Relaxed structures from a DFT study of the gas-phase reaction Hf(N(CH3)2)3Cp + Si(NH2)4 → Hf(NHSi(NH2)3)(N(CH3)2)3 + CpH; second reactant: a molecular model of an amino group, surface modeled: silicon nitride

They can include metastable forms and fragments. Learned potentials proposed many of the starting structures.

A free molecule (6 C, 25 H, 1 Hf, 7 N and 1 Si atoms, singlet), relaxed in ωB97X-D3(BJ):
40
pbc="F F F"
Hf -0.023 0.126 -0.157
C 0.209 -3.017 -0.595
H 0.914 -2.903 0.245
H 0.78 -3.474 -1.43
H -0.56 -3.76 -0.291
N -0.367 -1.747 -0.968
C -1.198 -1.854 -2.151
H -1.589 -0.864 -2.441
H -2.068 -2.525 -1.991
H -0.635 -2.249 -3.022
C 1.367 0.718 -2.766
H 0.977 0.483 -3.778
H 2.189 1.453 -2.893
H 1.815 -0.21 -2.368
N 0.327 1.202 -1.882
C -0.3 2.405 -2.378
H 0.423 3.24 -2.49
H -1.092 2.734 -1.687
H -0.764 2.248 -3.374
C -3.053 0.817 0.188
H -3.671 0.63 1.09
H -3.1 -0.093 -0.434
H -3.544 1.634 -0.38
N -1.682 1.133 0.52
C -1.556 2.32 1.337
H -2.078 2.22 2.312
H -0.493 2.532 1.549
H -1.973 3.219 0.839
N 1.801 0.488 0.843
H 2.569 1.081 0.572
Si 1.759 -0.413 2.268
N 1.848 0.32 3.823
H 2.758 0.569 4.18
H 1.165 1.015 4.089
N 0.094 -1.003 2.052
H -0.025 -2.007 2.082
H -0.626 -0.583 2.628
N 2.915 -1.668 2.296
H 3.119 -2.228 3.106
H 3.368 -1.99 1.457

The reactants' complex (11 C, 31 H, 1 Hf, 7 N and 1 Si atoms, singlet), relaxed in ωB97X-D3(BJ):
51
pbc="F F F"
Hf -0.764 -0.781 0.283
C 2.087 -1.37 -0.101
H 2.49 -2.402 -0.071
H 1.604 -1.239 -1.083
H 2.937 -0.664 -0.071
N 1.14 -1.138 0.982
C 1.758 -1.362 2.269
H 1.036 -1.223 3.087
H 2.609 -0.673 2.448
H 2.159 -2.392 2.353
C -0.544 -0.237 -2.759
H -0.186 -1.271 -2.65
H -1.46 -0.265 -3.384
H 0.217 0.329 -3.336
N -0.795 0.367 -1.46
C -1.307 1.716 -1.625
H -2.302 1.723 -2.116
H -1.399 2.223 -0.656
H -0.632 2.335 -2.247
C -2.303 -2.782 -1.364
H -3.073 -3.404 -0.862
H -2.075 -3.262 -2.336
H -2.761 -1.803 -1.588
N -1.115 -2.617 -0.552
C -0.503 -3.881 -0.209
H -0.189 -4.442 -1.112
H -1.194 -4.539 0.357
H 0.389 -3.716 0.415
C -2.978 0.142 1.043
H -3.682 0.453 0.27
C -2.005 0.968 1.665
H -1.817 2.019 1.455
C -1.29 0.178 2.593
H -0.467 0.522 3.219
C -1.818 -1.138 2.552
H -1.47 -1.992 3.136
C -2.867 -1.159 1.599
H -3.464 -2.027 1.325
N 1.12 4.465 -0.236
H 1.477 5.212 -0.812
H 0.113 4.434 -0.263
Si 2.005 2.99 -0.119
N 1.158 2.124 1.107
H 1.361 1.142 1.24
H 0.95 2.587 1.978
N 2.105 1.835 -1.38
H 1.313 1.223 -1.524
H 2.602 2.041 -2.232
N 3.623 3.546 0.064
H 3.827 4.321 0.675
H 4.383 2.884 0.035
